Relaxed surfaces of C18Li8Ga3 (P3m1)

Miller indices refer to the conventional cell with roughly a = 4.3 Å, c = 37.4 Å. A slab's termination, or an adsorbate's site, needn't be the most stable one. Unless it was free, the lattice is the bulk crystal's, which may come from another functional.

A (01-12) slab (108 C, 18 Ga and 48 Li atoms), relaxed in r2SCAN+rVV10 with the first 63 atoms held:
174
Lattice="4.3047 0 0 0 37.8162 0 0 0 24.8845" pbc="T T F"
Li 0 16.474 10.527
Li 0 28.992 10.545
Li 2.152 9.388 10.685
C 0.718 34.559 10.694
C 3.587 34.559 10.694
C 1.436 27.224 10.9
C 2.868 27.224 10.9
Li 0 13.972 11.03
C 0.718 19.879 11.109
C 3.587 19.879 11.109
C 1.434 0.54 11.197
C 2.87 0.54 11.197
Li 2.152 6.406 11.285
Li 0 25.449 11.257
C 0.718 31.006 11.409
C 3.587 31.006 11.409
Ga 0 11.302 11.567
C 1.436 23.672 11.615
C 2.868 23.672 11.615
Li 2.152 3.949 11.779
Ga 2.152 16.024 11.885
C 1.434 34.804 11.91
C 2.87 34.804 11.91
Li 0 21.896 11.972
Li 0 8.705 12.09
C 0.718 27.469 12.12
C 3.587 27.469 12.12
C 1.436 20.124 12.328
C 2.869 20.124 12.328
C 0.717 0.785 12.415
C 3.588 0.785 12.415
Li 2.152 13.307 12.432
C 1.434 31.25 12.625
C 2.87 31.25 12.625
Ga 0 5.813 12.671
Li 0 18.195 12.716
C 0.718 23.917 12.834
C 3.587 23.917 12.834
Li 2.152 36.825 12.772
Ga 2.152 10.578 12.981
C 0.716 35.049 13.129
C 3.589 35.049 13.129
Li 0 3.028 13.231
Ga 0 15.466 13.265
C 1.434 27.714 13.336
C 2.87 27.714 13.336
C 0.718 20.369 13.548
C 3.587 20.369 13.548
Li 2.152 33.272 13.487
C 1.435 1.03 13.634
C 2.87 1.03 13.634
Li 2.152 7.741 13.551
Li 0 12.649 13.832
C 0.716 31.495 13.844
C 3.589 31.495 13.844
Ga 2.152 5.108 14.081
C 1.434 24.161 14.05
C 2.87 24.161 14.05
Li 2.152 17.209 14.182
Li 2.152 29.727 14.2
Li 0 10.123 14.34
C 1.434 35.294 14.349
C 2.871 35.294 14.349
Li 0 1.176 5.843
Li 0 10.14 6.543
Li 0 32.689 6.63
Li 0 36.114 6.73
C 1.486 34.5 7.033
C 2.819 34.5 7.033
Li 2.152 24.006 7.077
Li 2.152 13.387 7.177
Li 2.152 16.649 7.243
Li 2.152 21.036 7.312
C 0.695 0.518 7.53
C 3.609 0.518 7.53
Li 2.152 2.013 7.477
Li 0 4.582 7.612
C 0.659 25.725 7.573
C 3.646 25.725 7.573
C 1.5 18.668 7.679
C 2.805 18.668 7.679
C 1.495 31.246 7.772
C 2.81 31.246 7.772
Ga 2.152 10.562 7.965
Li 2.152 7.901 8.133
C 0.679 22.51 8.093
C 3.626 22.51 8.093
Ga 0 14.823 8.216
C 0.72 34.457 8.244
C 3.585 34.457 8.244
Li 0 12.236 8.625
C 1.438 26.375 8.561
C 2.867 26.375 8.561
C 1.428 0.296 8.745
C 2.877 0.296 8.745
C 0.706 19.145 8.766
C 3.599 19.145 8.766
C 0.717 30.986 8.934
C 3.588 30.986 8.934
Ga 2.152 4.875 9.048
C 1.433 22.935 9.233
C 2.872 22.935 9.233
Ga 0 9.732 9.279
C 1.437 34.47 9.476
C 2.867 34.47 9.476
Ga 2.152 14.885 9.584
Li 0 7.081 9.75
C 0.721 26.875 9.695
C 3.584 26.875 9.695
C 1.439 19.543 9.921
C 2.866 19.543 9.921
C 0.717 0.364 9.977
C 3.588 0.364 9.977
Li 2.152 12.008 10.156
C 1.433 30.914 10.172
C 2.872 30.914 10.172
Ga 0 4.586 10.343
C 0.719 23.346 10.405
C 3.586 23.346 10.405
C 0.718 27.963 14.551
C 3.587 27.963 14.551
C 0.721 1.299 14.849
C 3.584 1.299 14.849
C 1.439 20.693 14.751
C 2.866 20.693 14.751
Li 0 6.638 14.959
Li 2.152 14.603 14.959
C 1.437 31.772 15.06
C 2.868 31.772 15.06
Ga 2.152 11.803 15.223
C 0.714 24.47 15.235
C 3.591 24.47 15.235
Ga 0 16.681 15.575
C 0.72 35.555 15.566
C 3.585 35.555 15.566
C 1.436 28.237 15.762
C 2.869 28.237 15.762
C 0.708 21.057 15.927
C 3.597 21.057 15.927
C 1.426 1.659 16.026
C 2.879 1.659 16.026
Ga 2.152 6.434 16.343
Li 2.152 9.23 16.343
C 0.715 32.055 16.267
C 3.589 32.055 16.267
C 1.436 24.801 16.421
C 2.869 24.801 16.421
Ga 0 11.663 16.571
Li 0 4.292 16.743
Li 2.152 19.283 16.688
C 1.474 35.837 16.748
C 2.831 35.837 16.748
Ga 2.152 16.502 16.918
Li 0 14.402 16.976
C 0.665 28.473 16.953
C 3.64 28.473 16.953
C 0.699 2.21 17.145
C 3.606 2.21 17.145
C 1.494 21.469 17.052
C 2.811 21.469 17.052
Li 0 37.42 17.316
Ga 0 7.417 17.369
C 1.484 32.314 17.444
C 2.82 32.314 17.444
C 0.664 25.12 17.585
C 3.641 25.12 17.585
Li 0 34.204 17.717
Li 2.152 12.468 17.832
Li 0 30.528 17.946
Li 2.152 26.929 17.966
Li 2.152 23.379 18.125
Li 0 17.178 18.269
Li 2.152 2.934 18.383
Li 0 9.784 18.474

A (10-10) slab (108 C, 18 Ga and 48 Li atoms), relaxed in r2SCAN+rVV10 with the first 75 atoms held:
174
Lattice="4.3047 0 0 0 37.0739 0 0 0 25.2452" pbc="T T F"
C 0.718 0.051 10.759
C 3.587 0.051 10.759
Ga 2.152 3.961 10.759
Li 2.152 6.646 10.759
Ga 2.152 9.54 10.759
Li 2.152 12.324 10.759
Ga 2.152 15.095 10.759
C 0.718 19.027 10.758
C 3.587 19.027 10.758
C 0.718 22.646 10.758
C 3.587 22.646 10.758
C 0.718 26.27 10.758
C 3.587 26.27 10.758
C 0.718 29.877 10.758
C 3.587 29.877 10.758
C 0.718 33.502 10.758
C 3.587 33.502 10.758
C 1.435 0.051 12.002
C 2.869 0.051 12.002
Li 0 3.278 12.002
Li 0 5.784 12.002
Li 0 8.826 12.002
Li 0 11.402 12.002
Ga 0 14.276 12.002
Li 0 17.06 12.002
C 1.436 19.027 12.002
C 2.869 19.027 12.002
Li 0 20.835 12.002
C 1.436 22.646 12.002
C 2.868 22.646 12.002
Li 0 24.459 12.002
C 1.436 26.27 12.002
C 2.868 26.27 12.002
Li 0 28.073 12.002
C 1.436 29.877 12.002
C 2.868 29.877 12.002
Li 0 31.689 12.002
C 1.436 33.502 12.002
C 2.868 33.502 12.002
Li 0 35.313 12.002
C 0.717 0.051 13.245
C 3.587 0.051 13.245
Li 2.152 2.089 13.245
Ga 2.152 4.93 13.245
Li 2.152 7.879 13.245
Ga 2.152 10.529 13.245
Li 2.152 13.252 13.245
Li 2.152 15.804 13.245
C 0.718 19.027 13.245
C 3.587 19.027 13.245
C 0.718 22.646 13.246
C 3.587 22.646 13.246
C 0.718 26.27 13.246
C 3.587 26.27 13.246
C 0.718 29.877 13.246
C 3.587 29.877 13.246
C 0.718 33.502 13.246
C 3.587 33.502 13.246
C 1.434 0.051 14.487
C 2.87 0.051 14.487
Ga 0 3.961 14.487
Li 0 6.646 14.487
Ga 0 9.54 14.487
Li 0 12.324 14.487
Ga 0 15.095 14.487
C 1.434 19.027 14.486
C 2.87 19.027 14.486
C 1.434 22.646 14.486
C 2.87 22.646 14.486
C 1.434 26.27 14.486
C 2.87 26.27 14.486
C 1.434 29.877 14.486
C 2.87 29.877 14.486
C 1.434 33.502 14.486
C 2.87 33.502 14.486
Li 2.152 1.902 5.688
Li 2.152 16.674 6.07
Li 2.152 24.263 6.137
Li 2.152 31.835 6.124
Li 2.152 28.053 6.169
Li 2.152 20.243 6.716
Li 2.152 35.874 6.9
C 1.491 22.357 7.113
C 2.813 22.357 7.113
C 1.49 26.138 7.1
C 2.815 26.138 7.1
C 1.49 29.962 7.099
C 2.815 29.962 7.099
C 1.491 33.721 7.108
C 2.813 33.721 7.108
C 1.455 0.959 7.216
C 2.85 0.959 7.216
C 1.459 18.105 7.245
C 2.845 18.105 7.245
Li 0 2.431 7.567
Li 0 16.654 7.598
Li 2.152 12.152 8
Li 2.152 4.99 8.149
Li 2.152 9.323 8.14
C 0.726 0.405 8.321
C 3.579 0.405 8.321
Ga 2.152 14.931 8.281
C 0.724 18.716 8.314
C 3.58 18.716 8.314
C 0.708 22.484 8.305
C 3.596 22.484 8.305
C 0.709 26.198 8.299
C 3.595 26.198 8.299
C 0.709 29.926 8.299
C 3.595 29.926 8.299
C 0.708 33.638 8.303
C 3.596 33.638 8.303
Li 0 7.796 9.44
Ga 0 10.568 9.4
Li 0 13.737 9.411
C 1.437 0.159 9.534
C 2.868 0.159 9.534
C 1.438 18.949 9.528
C 2.867 18.949 9.528
C 1.438 22.585 9.521
C 2.867 22.585 9.521
C 1.437 26.242 9.518
C 2.868 26.242 9.518
C 1.437 29.897 9.518
C 2.868 29.897 9.518
C 1.438 33.555 9.521
C 2.866 33.555 9.521
Ga 0 4.748 9.58
Li 2.152 8.727 15.624
Ga 2.152 14.351 15.633
C 0.723 0.159 15.717
C 3.581 0.159 15.717
C 0.731 19.001 15.718
C 3.573 19.001 15.718
C 0.709 22.646 15.706
C 3.596 22.646 15.706
C 0.709 26.281 15.705
C 3.596 26.281 15.705
C 0.709 29.913 15.705
C 3.596 29.913 15.705
C 0.709 33.569 15.705
C 3.596 33.569 15.705
Li 2.152 5.346 15.866
Li 2.152 11.434 15.99
Li 2.152 2.382 16.061
Li 2.152 16.978 16.247
C 1.458 0.404 16.928
C 2.847 0.404 16.928
C 1.491 22.656 16.903
C 2.814 22.656 16.903
C 1.49 26.299 16.903
C 2.814 26.299 16.903
C 1.49 29.974 16.902
C 2.815 29.974 16.902
C 1.491 33.677 16.899
C 2.814 33.677 16.899
Li 0 13.416 17.01
C 1.446 18.987 16.967
C 2.858 18.987 16.967
Ga 0 4.527 17.177
Li 0 7.625 17.177
Ga 0 10.382 17.28
Li 2.152 20.778 17.85
Li 2.152 35.573 17.834
Li 2.152 24.475 17.926
Li 2.152 28.129 17.911
Li 2.152 31.808 17.897
Li 0 1.442 18.128
Ga 2.152 9.156 18.08
Ga 2.152 14.451 18.161
Ga 2.152 3.776 18.289
Li 0 18.552 18.317
Li 2.152 6.436 18.604
Li 2.152 11.789 18.759
